Relaxed surfaces of NiCu4C4 (P-3m1)

Miller indices refer to the conventional cell with roughly a = 2.5 Å, c = 18.1 Å. A slab's termination, or an adsorbate's site, needn't be the most stable one. Unless it was free, the lattice is the bulk crystal's, which may come from another functional.

A (0001) slab (4 C, 4 Cu and 1 Ni atoms, net moment 0.3 μB), relaxed in r2SCAN:
9
Lattice="2.4648 0 0 -1.2324 2.1345 0 0 0 29.4402" pbc="T T F"
C 0 0 7.072
C 0 1.423 7.072
Cu 0 1.423 10.604
Cu 1.232 0.712 12.681
Ni 0 0 14.72
Cu 0 1.423 16.76
Cu 1.232 0.712 18.837
C 0 0 22.368
C 1.232 0.712 22.368
